Relaxed surfaces of Hf3UC4 (C2/m)

Miller indices refer to the conventional cell with roughly a = 9.4 Å, b = 9.4 Å, c = 14.3 Å, beta = 90.0°. A slab's termination, or an adsorbate's site, needn't be the most stable one. Unless it was free, the lattice is the bulk crystal's, which may come from another functional.

A (001) slab (24 C, 18 Hf and 6 U atoms), relaxed in r2SCAN:
48
Lattice="6.6798 0 0 -0.0088 6.6798 0 0 0 27.1887" pbc="T T F"
U 4.186 0.843 7.677
U 0.838 4.187 7.677
U 4.19 4.196 7.671
C 2.464 2.467 7.843
C 5.908 2.457 7.848
C 2.449 5.911 7.848
C 5.911 5.919 7.85
Hf 0.848 0.849 8.026
C 4.185 0.843 10.05
C 0.837 4.186 10.05
C 4.175 4.181 10.062
C 0.846 0.847 10.162
Hf 2.518 2.522 10.187
Hf 5.848 2.521 10.186
Hf 2.513 5.852 10.186
Hf 5.844 5.851 10.183
C 2.515 2.518 12.437
C 5.851 2.517 12.44
C 2.51 5.854 12.44
C 5.846 5.854 12.43
Hf 0.844 0.845 12.457
Hf 4.185 0.845 12.456
Hf 0.84 4.186 12.456
Hf 4.18 4.185 12.455
C 4.183 0.847 14.749
Hf 2.513 2.516 14.733
Hf 5.853 2.515 14.733
C 0.842 4.184 14.749
Hf 2.507 5.856 14.733
Hf 5.848 5.856 14.731
C 0.847 0.848 14.759
C 4.178 4.183 14.751
Hf 0.849 0.85 17.006
Hf 4.179 0.849 17.002
Hf 0.844 4.181 17.002
Hf 4.174 4.18 17.002
C 5.846 5.854 17.026
C 2.517 2.52 17.127
C 5.855 2.515 17.139
C 2.507 5.858 17.139
Hf 5.844 5.852 19.162
C 0.781 0.782 19.338
C 4.243 0.79 19.34
C 0.785 4.244 19.34
C 4.228 4.234 19.345
U 2.502 2.505 19.516
U 5.854 2.514 19.511
U 2.507 5.858 19.511
